Relaxed surfaces of Ba2Pd2In (C2/c)

Miller indices refer to the conventional cell with roughly a = 10.8 Å, b = 6.3 Å, c = 8.6 Å, beta = 103.0°. A slab's termination, or an adsorbate's site, needn't be the most stable one. Unless it was free, the lattice is the bulk crystal's, which may come from another functional.

A (100) slab with H added as an adsorbate (8 Ba, 1 H, 4 In and 8 Pd atoms), relaxed in RPBE with the first 10 atoms held:
21
Lattice="6.4647 0 0 0 8.6074 0 0 0 24.4442" pbc="T T F"
Ba 1.19 2.164 6.429
Ba 5.275 6.467 6.429
Pd 4.192 3.313 7.08
Pd 2.273 7.617 7.08
In 4.05 0.809 8.252
In 2.415 5.113 8.252
Pd 2.32 2.629 9.696
Pd 4.144 6.933 9.696
Ba 5.617 3.861 9.821
Ba 0.848 8.165 9.821
Ba 4.07 0.759 12.087
Ba 2.418 5.052 12.133
Pd 5.567 6.316 12.194
Pd 0.876 1.965 12.368
In 0.91 8.042 13.644
In 5.737 3.909 13.671
Pd 5.618 1.357 14.722
Pd 1.098 5.606 14.943
Ba 2.12 2.426 15.529
Ba 4.503 6.771 15.486
H 4.583 0.944 15.998

A (100) slab with N added as an adsorbate (8 Ba, 4 In, 1 N and 8 Pd atoms), relaxed in RPBE with the first 10 atoms held:
21
Lattice="6.4647 0 0 0 8.6074 0 0 0 24.4442" pbc="T T F"
Ba 1.19 2.164 6.429
Ba 5.275 6.467 6.429
Pd 4.192 3.313 7.08
Pd 2.273 7.617 7.08
In 4.05 0.809 8.252
In 2.415 5.113 8.252
Pd 2.32 2.629 9.696
Pd 4.144 6.933 9.696
Ba 5.617 3.861 9.821
Ba 0.848 8.165 9.821
Pd 5.563 6.277 12.093
Ba 2.444 5.031 12.167
Ba 3.985 0.726 12.277
Pd 0.945 2.043 12.254
In 0.853 8.034 13.577
In 5.858 3.984 13.72
Pd 5.815 1.436 14.593
Pd 1.098 5.721 14.989
N 4.017 0.662 15.149
Ba 4.36 6.931 15.696
Ba 2.313 2.282 15.756

A (100) slab with N added as an adsorbate (8 Ba, 4 In, 1 N and 8 Pd atoms), relaxed in RPBE with the first 10 atoms held:
21
Lattice="6.4647 0 0 0 8.6074 0 0 0 24.4442" pbc="T T F"
Ba 1.19 2.164 6.429
Ba 5.275 6.467 6.429
Pd 4.192 3.313 7.08
Pd 2.273 7.617 7.08
In 4.05 0.809 8.252
In 2.415 5.113 8.252
Pd 2.32 2.629 9.696
Pd 4.144 6.933 9.696
Ba 5.617 3.861 9.821
Ba 0.848 8.165 9.821
Ba 4.032 0.726 12.138
Pd 0.855 1.944 12.244
Ba 2.429 4.995 12.227
Pd 5.567 6.305 12.16
In 5.691 3.898 13.635
In 0.813 8.056 13.694
Pd 5.052 1.58 14.849
Pd 1.024 5.487 14.929
N 6.386 0.199 15.601
Ba 1.703 2.12 15.791
Ba 4.847 6.875 15.922

A (100) slab (8 Ba, 4 In and 8 Pd atoms), relaxed in RPBE with the first 10 atoms held:
20
Lattice="6.4647 0 0 0 8.6074 0 0 0 24.4442" pbc="T T F"
Ba 1.19 2.164 6.429
Ba 5.275 6.467 6.429
Pd 4.192 3.313 7.08
Pd 2.273 7.617 7.08
In 4.05 0.809 8.252
In 2.415 5.113 8.252
Pd 2.32 2.629 9.696
Pd 4.144 6.933 9.696
Ba 5.617 3.861 9.821
Ba 0.848 8.165 9.821
Ba 4.091 0.734 12.121
Ba 2.373 5.036 12.124
Pd 0.908 1.961 12.264
Pd 5.553 6.267 12.263
In 5.631 3.772 13.69
In 0.837 8.074 13.686
Pd 5.531 1.265 14.861
Pd 0.942 5.57 14.868
Ba 2.037 2.423 15.512
Ba 4.43 6.731 15.512
